Relaxed structures from a DFT study of a Si dangling bond (backed by two Si and one O) near the interface of SiO2 on Si0.75Ge0.25(001) strained to Si

They can include metastable forms and reference structures, such as a clean host or a free molecule. Learned potentials proposed many of the starting structures, and made any amorphous part.

A periodic cell (Ge40H11O138Si226, net moment 1 μB), relaxed in HSE06:
415
Lattice="10.8886 10.8886 0 -10.8886 10.8886 0 0.5327 0.1803 30.2467" pbc="T T T"
O -8.064 8.178 0.18
O 2.829 8.193 0.178
O -2.546 2.704 0.272
O -2.562 13.596 0.28
Si 1.666 7.103 0.613
Si 3.949 9.317 0.645
Si -6.531 14.998 0.648
Si 4.418 15.016 0.646
Si 1.666 17.973 0.62
Si -6.935 9.285 0.663
Si 1.29 12.155 0.721
Si -1.424 3.774 0.835
Si -3.416 7.363 0.793
Si -1.736 9.106 0.765
Si -9.447 12.204 0.764
Si -3.644 12.45 0.768
Si 7.262 12.452 0.776
Si -3.382 18.294 0.766
Si -1.672 20.04 0.785
Si -1.439 14.659 0.855
Si 2.826 5.437 1.877
Si 5.614 8.209 1.942
Si 2.83 16.3 1.87
Si -2.547 5.507 1.991
Si -5.291 8.178 1.97
Si 0.101 8.205 1.981
Si -8.037 10.866 2.033
Si 2.83 10.917 1.987
Si -5.229 13.643 2.043
Si -2.557 16.416 1.976
Si 0.122 19.08 2.007
Si -2.599 10.847 2.104
Si 8.312 10.864 2.123
Si 5.69 13.654 2.058
Si 0.101 2.615 2.151
Si 0.062 13.489 2.187
Si 1.524 4.073 3.326
Si -6.675 6.765 3.283
Si 4.227 6.793 3.264
Si -6.665 12.278 3.342
Si 4.22 12.292 3.326
Si 1.516 14.948 3.326
Si -3.878 4.138 3.406
Si -1.175 6.802 3.386
Si -9.397 9.516 3.392
Si -4.026 9.542 3.418
Si 1.478 9.548 3.355
Si 6.873 9.552 3.415
Si -3.9 15.034 3.379
Si -1.183 17.687 3.391
Si -1.273 12.166 3.52
Si 9.651 12.188 3.51
Si -8.003 8.144 4.696
Si -2.582 8.18 4.719
Si 2.884 8.174 4.664
Si -8.003 13.642 4.721
Si 2.884 13.64 4.722
Ge -5.344 16.338 4.741
Si -2.581 19.074 4.721
Si -2.558 2.753 4.784
Ge 0.155 5.406 4.765
Ge 0.127 10.82 4.841
Ge -5.367 10.904 4.8
Ge 5.52 10.914 4.786
Si -2.583 13.645 4.772
Ge 0.153 16.29 4.764
Ge 5.549 16.325 4.754
Ge 0.138 21.712 4.84
Ge 1.549 6.827 6.133
Si 4.167 9.506 6.138
Ge -3.938 17.724 6.149
Si -1.214 4.06 6.18
Ge -3.937 6.833 6.154
Si -6.72 9.495 6.15
Si -1.269 9.474 6.192
Ge -9.361 12.28 6.16
Ge -3.949 12.294 6.181
Ge 1.522 12.277 6.156
Ge 6.943 12.294 6.177
Si -1.224 14.942 6.17
Si -6.685 14.968 6.152
Si 4.202 14.96 6.16
Ge 1.542 17.697 6.154
Si -1.266 20.369 6.189
Si -2.573 5.423 7.525
Si 2.883 5.441 7.544
Si -5.338 8.191 7.537
Si 0.123 8.15 7.53
Si 5.548 8.196 7.528
Si -8.032 10.866 7.537
Si -2.585 10.88 7.548
Si 2.854 10.867 7.534
Si 8.303 10.88 7.548
Si -5.334 13.647 7.548
Si -2.574 16.311 7.519
Si 0.12 19.04 7.532
Si 0.132 2.726 7.561
Si 0.125 13.612 7.557
Si 5.558 13.642 7.551
Si 2.882 16.316 7.557
Si 1.524 4.066 8.891
Si -1.231 6.791 8.877
Si 4.209 6.833 8.906
Si -3.962 9.53 8.895
Si 1.487 9.507 8.882
Si 6.925 9.53 8.892
Si -6.698 12.271 8.866
Si -1.248 12.258 8.915
Si 4.19 12.268 8.867
Si 9.641 12.26 8.914
Si 1.518 14.945 8.896
Si -3.929 14.967 8.894
Si 6.96 14.966 8.896
Si -1.235 17.679 8.876
Si 4.208 17.716 8.912
Si 1.487 20.395 8.883
Si -2.587 8.157 10.22
Si -2.591 19.044 10.219
Ge 0.125 5.406 10.267
Si 2.851 8.195 10.277
Ge -5.356 10.913 10.265
Ge 0.115 10.857 10.285
Ge 5.533 10.911 10.265
Si -8.001 13.623 10.269
Si -2.588 13.63 10.294
Si 2.886 13.617 10.272
Si 8.302 13.63 10.295
Ge -5.306 16.328 10.28
Ge 0.123 16.294 10.266
Ge 5.583 16.325 10.284
Si 2.851 19.083 10.278
Ge 0.114 21.746 10.285
Si -1.285 9.473 11.635
Si 9.602 9.472 11.633
Si -1.229 4.065 11.692
Ge -3.909 6.828 11.694
Ge 1.516 6.79 11.68
Si -6.722 9.57 11.67
Si 4.166 9.569 11.671
Ge 1.536 12.25 11.676
Ge -9.352 12.254 11.672
Ge -3.997 12.304 11.708
Ge 6.892 12.303 11.707
Si -6.663 14.956 11.679
Si -1.23 14.953 11.692
Si 4.224 14.954 11.681
Ge -3.91 17.716 11.694
Ge 1.515 17.677 11.68
Si 0.15 2.716 13.033
Si 0.048 8.111 13.008
Si -5.338 8.237 12.986
Si 5.549 8.235 12.987
Si -2.657 10.816 12.98
Si 8.232 10.815 12.979
Si 0.149 13.604 13.033
Si 0.047 18.999 13.007
Si -2.55 5.426 13.088
Si 2.92 5.422 13.063
Si -8.027 10.9 13.127
Si 2.862 10.897 13.13
Si -2.551 16.314 13.088
Si 2.919 16.31 13.064
Si -5.358 13.676 13.16
Si 5.53 13.674 13.161
Si -1.275 12.176 14.236
Si 9.613 12.176 14.234
Si 1.425 9.434 14.314
Si 1.425 20.325 14.311
Si 1.557 4.046 14.392
Si 4.264 6.885 14.361
Si -4.011 9.524 14.412
Si 6.876 9.524 14.412
Si 1.555 14.934 14.393
Si 4.264 17.775 14.359
Si -1.248 6.803 14.485
Si -3.912 15.022 14.492
Si 6.976 15.022 14.49
Si -1.248 17.691 14.484
Si -6.714 12.309 14.552
Si 4.175 12.307 14.553
Si 0.01 10.758 15.58
Si 10.899 10.759 15.578
Si 2.808 8.156 15.697
Si -2.511 13.534 15.678
Si 8.376 13.534 15.676
Si 2.809 19.046 15.695
Ge 0.206 5.411 15.786
Ge -5.117 5.749 15.832
Ge 5.771 5.747 15.834
Si -2.632 8.215 15.795
Si 8.256 8.214 15.793
Ge 0.205 16.299 15.788
Si 3.012 2.969 15.94
Ge -5.309 10.916 15.887
Ge 5.579 10.914 15.89
Si 3.012 13.856 15.94
O 1.061 0.892 16.307
O 1.064 11.779 16.305
Si -0.819 3.627 16.95
Si -0.816 14.512 16.953
Si 4.202 4.604 17.07
Si 1.809 6.57 17.105
Si -6.927 9.616 17.084
Si 3.961 9.613 17.087
Si -1.481 9.757 17.073
Si 9.407 9.757 17.068
Si -3.591 12.055 17.129
Si 7.298 12.055 17.128
Si 4.202 15.493 17.064
Si 1.811 17.46 17.102
Si 0.798 2.021 17.438
O 2.306 2.631 17.439
Si 0.8 12.906 17.439
O 2.307 13.518 17.439
Ge -3.959 7.185 17.503
Ge 6.932 7.184 17.501
O 3.021 5.604 17.633
O -2.523 10.909 17.624
O 8.367 10.91 17.623
O 3.022 16.493 17.63
H -7.861 10.545 17.774
H 3.027 10.542 17.777
H -1.266 4.011 18.3
O -5.871 14.874 18.334
H -1.264 14.896 18.303
O 5.021 14.874 18.326
O 1.088 7.212 18.413
O -0.902 8.964 18.385
O -4.082 12.919 18.421
O 6.808 12.919 18.421
O 1.092 18.103 18.411
O -0.901 19.852 18.379
Si -5.557 8.578 18.615
Si 5.334 8.575 18.616
O 0.291 1.255 18.768
O 0.296 12.134 18.767
O -3.348 4.485 19.15
Si -4.571 14.305 19.094
Si 6.317 14.305 19.091
O -3.347 15.375 19.147
Si -0.262 18.571 19.144
O -1.306 6.433 19.196
Si -0.262 7.683 19.151
O -1.302 17.318 19.185
Si -2.883 6.035 19.385
Si -2.879 16.923 19.381
O -4.967 9.871 19.458
O 5.921 9.873 19.452
O -6.141 7.554 19.763
O 4.763 7.551 19.772
Si 0.023 1.276 20.355
Si 0.02 12.155 20.353
O 0.16 8.171 20.631
O -5.046 14.004 20.59
O 5.829 14.004 20.585
O 0.152 19.058 20.627
O -1.566 12.091 20.727
O 9.327 12.117 20.737
O 0.674 2.637 20.895
Si 5.627 10.436 20.945
O 0.651 13.525 20.894
O -3.147 6.335 20.971
Si -5.256 10.426 20.956
O -10.203 10.808 20.956
O 0.695 10.809 20.962
O -6.243 11.697 21.022
O 4.626 11.697 21.004
O -3.135 17.226 20.968
O -7.629 13.884 21.236
O 3.239 13.881 21.214
Si -6.33 7.692 21.369
Si 4.576 7.696 21.379
Si 4.694 13.253 21.443
Si -6.174 13.253 21.459
O 1.597 4.99 21.646
Si 0.045 9.464 21.592
O -3.852 10.901 21.569
O 7.025 10.936 21.55
O 1.586 15.879 21.628
Si 0.025 20.355 21.58
O 3.056 7.284 21.733
O 3.037 18.176 21.721
Si 1.787 3.371 21.793
O -5.965 9.22 21.779
O 4.931 9.229 21.779
O -1.535 9.73 21.844
O 9.331 9.736 21.812
Si -2.298 11.154 21.839
Si 8.58 11.167 21.829
Si 1.771 14.261 21.782
O -5.366 6.704 22.195
O 5.549 6.721 22.211
Si -3.875 6.133 22.409
Si -3.852 17.026 22.411
Si 2.317 16.99 22.547
Si 2.338 6.099 22.561
O -3.922 4.577 22.872
O -3.902 15.469 22.868
O 0.784 9.184 22.989
O -5.675 13.445 22.987
O 5.181 13.447 22.974
O 0.744 20.079 22.986
O 1.53 2.834 23.29
O -2.155 11.849 23.28
O 8.72 11.835 23.283
O 1.522 13.73 23.282
O 3.478 5.274 23.357
O 3.452 16.174 23.358
O -3.179 6.985 23.598
O 1.307 17.613 23.632
O -3.137 17.863 23.6
O 1.344 6.725 23.661
Si -4.682 14.412 23.825
Si 6.176 14.406 23.817
H 1.974 3.239 24.038
H 1.962 14.143 24.029
Si 0.663 8.095 24.171
Si 0.66 18.989 24.168
O -0.87 7.78 24.477
O -0.858 18.68 24.545
O 7.173 13.452 24.648
Si -2.803 12.113 24.726
Si 8.062 12.105 24.722
O -3.675 13.472 24.661
Si 3.925 5.131 24.89
Si -2.305 7.26 24.931
O -5.546 15.261 24.898
O 5.311 15.252 24.89
Si 3.9 16.023 24.89
Si -2.296 18.132 24.955
O -3.722 10.835 25.153
O 7.163 10.816 25.164
O 2.756 4.213 25.545
O 1.356 8.662 25.495
O 2.724 15.113 25.544
O 1.415 19.553 25.456
O 4.05 6.581 25.569
O 4.038 17.467 25.58
O -1.575 12.344 25.749
O 9.285 12.368 25.74
O -2.161 5.867 25.757
O -2.154 16.734 25.774
O -2.93 8.415 25.889
O 7.935 8.385 25.906
O -5.448 8.829 25.945
O 5.426 8.835 25.991
Si -4.021 9.586 26.149
H -8.008 10.636 26.054
H 2.834 10.617 26.114
Si 6.866 9.573 26.168
O 0.722 2.744 26.345
O 0.754 13.582 26.403
Si -8.718 9.484 26.62
Si -6.353 7.677 26.658
Si 4.526 7.662 26.674
Si 2.134 9.453 26.667
Si -0.759 2.283 26.846
Si 2.003 3.595 26.831
Si -0.741 13.133 26.875
Si 2.019 14.477 26.85
O -1.552 3.656 27.204
Si -1.925 5.235 27.226
O -1.533 14.512 27.218
Si -1.936 16.086 27.241
O -7.641 8.439 27.275
O 3.221 8.399 27.287
O -4.008 10.222 27.645
O -7.845 13.512 27.588
O 3.115 13.551 27.585
O 6.915 10.209 27.664
O -5.648 15.024 27.681
O 5.3 15.062 27.667
O 1.089 20.905 27.7
O 1.604 4.819 27.793
O 5.364 6.82 27.786
O -5.509 6.855 27.78
O 1.075 9.966 27.78
O 1.593 15.696 27.808
O -0.715 6.066 27.94
O 5.36 12.361 28.003
O -3.324 16.234 28.046
O -0.742 16.924 27.978
O -0.547 1.239 28.068
O -3.293 5.411 28.059
O -0.554 12.08 28.099
O -5.6 12.343 28.054
Si -6.408 13.719 28.289
Si 4.565 13.741 28.265
Si -4.901 16.316 28.34
Si 6.016 16.362 28.342
Si -4.761 11.137 28.747
Si 6.148 11.145 28.739
Si 0.574 5.558 28.787
Si 0.124 10.778 28.803
Si 11.12 10.879 28.76
Si 0.562 16.426 28.809
O -0.972 9.757 29.433
O 1.392 6.736 29.529
O 10.083 9.88 29.505
O 1.376 17.614 29.542
H -3.169 7.311 29.608
O -5.764 10.185 29.585
O 5.103 10.216 29.556
H -3.136 18.22 29.582
O -3.673 11.847 29.698
O 7.221 11.836 29.72
O 0.02 4.476 29.839
O 4.405 14.047 29.847
O -9.67 11.47 29.887
O -6.636 14.061 29.858
O 0.032 15.338 29.867
O -5.138 16.222 29.945
O 5.771 16.273 29.947
H 2.382 13.277 29.999
O 0.957 11.25 30.099

A periodic cell (Ge40H11O138Si226, charge -1), relaxed in HSE06:
415
Lattice="10.8886 10.8886 0 -10.8886 10.8886 0 0.5327 0.1803 30.2467" pbc="T T T"
O -8.062 8.161 0.182
O 2.831 8.199 0.184
O -2.538 2.706 0.271
O -2.562 13.59 0.292
Si 1.67 7.105 0.619
Si 1.657 17.978 0.642
Si -6.954 9.283 0.689
Si 3.96 9.315 0.653
Si 1.292 12.153 0.73
Si -6.578 14.976 0.658
Si 4.425 15.022 0.664
Si -3.334 18.339 0.731
Si -1.389 3.743 0.849
Si -3.416 7.349 0.823
Si -1.742 9.1 0.784
Si 7.288 12.445 0.788
Si -3.653 12.45 0.774
Si -1.577 20.11 0.801
Si -1.445 14.661 0.866
Si -10.136 11.436 1.049
Si 2.826 5.448 1.896
Si 5.646 8.211 1.929
Si 2.832 16.303 1.888
Si -2.522 5.486 2.003
Si -5.298 8.176 1.989
Si 0.103 8.203 1.99
Si -8.076 10.886 2.006
Si 2.836 10.915 1.994
Si -5.246 13.637 2.041
Si -2.561 16.436 1.962
Si 0.142 19.106 2.038
Si 0.181 2.574 2.096
Si -2.609 10.846 2.114
Si 8.368 10.881 2.135
Si 5.707 13.652 2.065
Si 0.061 13.489 2.195
Si 1.516 4.073 3.311
Si -6.674 6.763 3.309
Si 4.244 6.804 3.255
Si -6.677 12.26 3.321
Si 4.23 12.292 3.331
Si 1.518 14.944 3.337
Si -3.863 4.131 3.423
Si -1.169 6.798 3.399
Si -9.346 9.505 3.41
Si -4.032 9.54 3.433
Si 1.484 9.546 3.361
Si 6.892 9.566 3.398
Si -3.905 15.038 3.358
Si -1.172 17.679 3.384
Si -1.204 1.351 3.5
Si -1.276 12.165 3.524
Si -7.993 8.132 4.739
Si -2.579 8.18 4.725
Si 2.895 8.174 4.665
Si -8.001 13.643 4.703
Si 2.891 13.637 4.728
Ge -5.34 16.339 4.735
Si -2.571 19.075 4.708
Si -2.541 2.752 4.806
Ge 0.168 5.402 4.771
Ge 0.128 10.819 4.843
Ge -5.377 10.909 4.802
Ge 5.534 10.909 4.784
Si -2.591 13.649 4.765
Ge 0.151 16.286 4.771
Ge 5.557 16.317 4.761
Ge 0.147 21.715 4.813
Ge 1.556 6.83 6.136
Si 4.175 9.508 6.138
Ge -9.357 12.276 6.146
Si -6.684 14.964 6.14
Ge -3.929 17.727 6.139
Si -1.206 4.07 6.194
Ge -3.932 6.831 6.16
Si -6.707 9.493 6.169
Si -1.265 9.473 6.197
Ge -3.949 12.293 6.179
Ge 1.525 12.274 6.159
Ge 6.95 12.292 6.181
Si -1.225 14.936 6.171
Si 4.208 14.956 6.168
Ge 1.544 17.683 6.17
Si -1.254 20.375 6.174
Si -2.565 5.428 7.534
Si 2.89 5.438 7.54
Si -5.326 8.191 7.548
Si 0.131 8.153 7.534
Si 5.555 8.193 7.524
Si -8.031 10.87 7.536
Si -2.581 10.882 7.55
Si 2.86 10.866 7.536
Si 8.312 10.875 7.544
Si -5.333 13.649 7.544
Si -2.573 16.313 7.516
Si 0.122 19.042 7.529
Si 0.141 2.722 7.559
Si 0.125 13.608 7.559
Si 5.563 13.636 7.555
Si 2.885 16.306 7.567
Si 1.531 4.063 8.889
Si -1.224 6.797 8.883
Si 4.214 6.831 8.903
Si -3.952 9.531 8.901
Si 1.492 9.509 8.886
Si 6.932 9.527 8.888
Si -6.695 12.273 8.864
Si -1.244 12.255 8.919
Si 4.193 12.267 8.87
Si 9.646 12.258 8.91
Si 1.52 14.937 8.902
Si -3.927 14.967 8.891
Si 6.965 14.965 8.898
Si -1.233 17.681 8.873
Si 4.213 17.714 8.915
Si 1.49 20.395 8.881
Si -2.579 8.16 10.227
Si -2.588 19.042 10.22
Ge 0.131 5.404 10.265
Si 2.856 8.193 10.276
Ge -5.352 10.915 10.263
Ge 0.12 10.857 10.29
Ge 5.537 10.906 10.263
Si -7.996 13.623 10.27
Si -2.586 13.631 10.292
Si 2.887 13.612 10.278
Si 8.307 13.627 10.294
Ge -5.302 16.327 10.28
Ge 0.124 16.294 10.264
Ge 5.587 16.323 10.287
Si 2.854 19.083 10.278
Ge 0.117 21.745 10.283
Si -1.279 9.474 11.641
Si 9.605 9.471 11.632
Si -1.225 4.065 11.691
Ge -3.905 6.828 11.694
Ge 1.52 6.788 11.679
Si -6.719 9.57 11.668
Si 4.169 9.566 11.671
Ge 1.539 12.248 11.682
Ge -9.349 12.253 11.67
Ge -3.994 12.304 11.707
Ge 6.895 12.301 11.705
Si -6.659 14.956 11.68
Si -1.228 14.953 11.692
Si 4.226 14.952 11.682
Ge -3.908 17.715 11.695
Ge 1.517 17.676 11.678
Si 0.153 2.715 13.031
Si 0.052 8.108 13.009
Si -5.335 8.237 12.985
Si 5.55 8.233 12.988
Si -2.654 10.817 12.982
Si 8.234 10.813 12.978
Si 0.15 13.604 13.035
Si 0.05 18.998 13.006
Si -2.547 5.425 13.087
Si 2.923 5.42 13.063
Si -8.024 10.9 13.126
Si 2.865 10.893 13.132
Si -2.55 16.312 13.089
Si 2.92 16.309 13.064
Si -5.355 13.675 13.16
Si 5.532 13.67 13.161
Si -1.274 12.176 14.239
Si 9.615 12.176 14.232
Si 1.427 9.431 14.315
Si 1.428 20.324 14.309
Si 1.558 4.045 14.392
Si 4.265 6.883 14.363
Si -4.009 9.524 14.413
Si 6.877 9.523 14.41
Si 1.557 14.932 14.394
Si 4.265 17.776 14.357
Si -1.246 6.802 14.485
Si -3.91 15.02 14.493
Si 6.978 15.021 14.488
Si -1.246 17.689 14.483
Si -6.712 12.309 14.551
Si 4.177 12.304 14.554
Si 0.011 10.756 15.58
Si 10.9 10.758 15.574
Si 2.805 8.151 15.698
Si -2.51 13.534 15.682
Si 8.376 13.532 15.674
Si 2.81 19.046 15.694
Ge 0.207 5.41 15.786
Ge -5.117 5.749 15.828
Ge 5.772 5.744 15.835
Si -2.63 8.213 15.796
Si 8.257 8.212 15.79
Ge 0.207 16.297 15.788
Si 3.014 2.969 15.939
Ge -5.307 10.917 15.887
Ge 5.579 10.91 15.891
Si 3.012 13.853 15.94
O 1.063 0.889 16.307
O 1.066 11.776 16.306
Si -0.819 3.626 16.947
Si -0.814 14.512 16.956
Si 4.203 4.603 17.071
Si 1.808 6.567 17.108
Si -6.927 9.618 17.082
Si 3.959 9.606 17.084
Si -1.48 9.755 17.073
Si 9.408 9.755 17.062
Si -3.59 12.054 17.131
Si 7.299 12.052 17.126
Si 4.203 15.492 17.059
Si 1.812 17.458 17.101
Si 0.798 2.022 17.433
O 2.307 2.631 17.438
Si 0.801 12.903 17.438
O 2.309 13.514 17.442
Ge -3.961 7.184 17.503
Ge 6.934 7.181 17.499
O 3.021 5.602 17.637
O -2.522 10.908 17.627
O 8.37 10.908 17.623
O 3.024 16.492 17.629
H -7.861 10.547 17.773
H 3.03 10.535 17.782
H -1.264 4.009 18.299
O -5.871 14.871 18.336
H -1.257 14.892 18.308
O 5.024 14.873 18.32
O 1.086 7.206 18.418
O -0.901 8.963 18.387
O -4.082 12.916 18.425
O 6.812 12.917 18.42
O 1.094 18.099 18.412
O -0.899 19.847 18.371
Si -5.558 8.58 18.613
Si 5.332 8.564 18.61
O 0.29 1.26 18.764
O 0.293 12.127 18.764
Si -4.57 14.303 19.095
Si 6.319 14.304 19.086
O -3.346 15.373 19.148
Si -0.263 18.567 19.138
O -3.347 4.485 19.152
O -1.31 6.434 19.205
Si -0.264 7.682 19.154
O -1.303 17.314 19.184
Si -2.889 6.036 19.388
O 5.91 9.871 19.437
Si -2.881 16.922 19.383
O -4.969 9.871 19.459
O 4.773 7.544 19.775
O -6.146 7.557 19.761
Si 0.017 1.285 20.35
Si 0.011 12.151 20.349
O 0.158 8.172 20.634
O -5.046 14.006 20.593
O 5.825 14.002 20.578
O 0.145 19.06 20.62
O -1.574 12.083 20.723
O 9.319 12.132 20.724
O 0.674 2.641 20.893
Si 5.611 10.443 20.924
O -10.217 10.813 20.95
O 0.635 13.524 20.888
O -3.16 6.336 20.973
Si -5.259 10.426 20.957
O 0.691 10.808 20.963
O -6.243 11.7 21.023
O 4.605 11.7 20.979
O -3.135 17.221 20.971
O -7.629 13.884 21.237
O 3.225 13.883 21.178
Si -6.342 7.695 21.366
Si 4.58 7.701 21.38
Si 4.677 13.255 21.421
O 7.007 10.956 21.519
Si -6.174 13.256 21.462
O 1.6 4.993 21.646
Si 0.044 9.464 21.596
O -3.855 10.893 21.574
O 1.585 15.879 21.592
Si 0.001 20.36 21.565
O 3.062 7.283 21.73
O 3.023 18.184 21.712
Si 1.787 3.373 21.794
O -5.976 9.222 21.778
O 4.921 9.24 21.768
O 9.304 9.741 21.773
Si -2.302 11.152 21.843
Si 8.562 11.177 21.803
Si 1.764 14.264 21.761
O -1.536 9.729 21.852
O -5.381 6.705 22.193
O 5.562 6.746 22.226
Si -3.89 6.136 22.411
Si -3.844 17.034 22.422
Si 2.293 16.993 22.524
Si 2.343 6.1 22.562
O -3.944 4.579 22.868
O -3.912 15.479 22.878
O 0.787 9.184 22.991
O -5.674 13.448 22.989
O 5.143 13.456 22.956
O 0.702 20.088 22.978
O 1.528 2.834 23.288
O 8.69 11.831 23.261
O -2.159 11.855 23.28
O 1.525 13.742 23.265
O 3.486 5.275 23.352
O 3.419 16.19 23.359
O -3.194 6.988 23.598
O 1.243 17.602 23.573
O -3.11 17.863 23.603
O 1.35 6.728 23.66
Si -4.687 14.417 23.834
Si 6.143 14.406 23.805
H 1.954 3.249 24.043
H 1.958 14.161 24.014
Si 0.65 18.986 24.15
Si 0.659 8.093 24.172
O -0.877 7.775 24.456
O 7.128 13.438 24.627
O -0.853 18.701 24.598
Si -2.804 12.119 24.729
Si 8.036 12.105 24.702
O -3.673 13.48 24.662
Si 3.915 5.131 24.893
Si -2.314 7.27 24.929
O -5.557 15.256 24.908
O 5.281 15.253 24.879
Si 3.876 16.034 24.889
Si -2.294 18.134 24.978
O -3.73 10.845 25.15
O 7.154 10.809 25.16
O 1.496 19.52 25.387
O 2.733 4.226 25.534
O 1.341 8.658 25.501
O 2.7 15.123 25.543
O 4.046 6.585 25.562
O 4.031 17.473 25.582
O -1.574 12.345 25.748
O 9.271 12.409 25.683
O -2.173 5.883 25.758
O -2.159 16.733 25.791
O -2.925 8.436 25.881
O 7.918 8.382 25.917
O -5.445 8.825 25.939
O 5.415 8.834 26.014
H -7.974 10.631 26.004
H 2.826 10.604 26.125
Si -4.027 9.597 26.151
Si 6.855 9.576 26.18
O 0.696 2.774 26.324
O 0.751 13.578 26.418
Si -8.701 9.488 26.568
Si -6.356 7.683 26.662
Si 4.517 7.652 26.686
Si 2.122 9.442 26.679
Si -0.786 2.302 26.814
Si 1.984 3.603 26.826
Si -0.745 13.129 26.886
Si 2.01 14.487 26.86
O -1.58 3.669 27.189
Si -1.931 5.251 27.229
O -1.541 14.505 27.224
O 3.206 8.383 27.294
O -7.641 8.456 27.271
Si -1.952 16.077 27.259
O -4.024 10.237 27.642
O -7.869 13.504 27.556
O 3.119 13.571 27.588
O 1.042 20.909 27.568
O 6.911 10.223 27.667
O -5.681 14.991 27.709
O 5.308 15.071 27.674
O 1.603 4.829 27.791
O 5.344 6.793 27.791
O -5.517 6.861 27.784
O 1.063 9.957 27.788
O 1.578 15.708 27.809
O -0.71 6.075 27.93
O 10.282 12.114 28.001
O 5.36 12.373 28.016
O -3.352 16.207 28.046
O -0.765 16.915 28.004
O -3.295 5.437 28.064
O -0.564 12.069 28.102
O -5.646 12.327 28.106
Si -6.467 13.698 28.324
Si 4.567 13.755 28.277
Si -4.929 16.285 28.354
Si 6.016 16.374 28.354
Si 11.166 10.923 28.674
Si 0.573 5.564 28.791
Si 0.117 10.772 28.816
Si -4.776 11.129 28.77
Si 6.149 11.154 28.752
Si 0.551 16.424 28.827
O -0.976 9.752 29.45
O 1.394 6.742 29.532
O 10.191 9.926 29.512
H -3.166 7.308 29.634
O -5.742 10.148 29.609
O 5.098 10.223 29.557
O -9.515 11.637 29.62
O 1.363 17.608 29.565
H -3.161 18.2 29.574
O -3.671 11.847 29.698
O 7.223 11.837 29.734
O 0.007 4.489 29.834
O -6.74 14.056 29.883
O 4.403 14.063 29.856
O 0.034 15.317 29.871
H 2.387 13.274 30.008
O -5.168 16.189 29.955
O 5.771 16.281 29.957
O 0.96 11.252 30.1
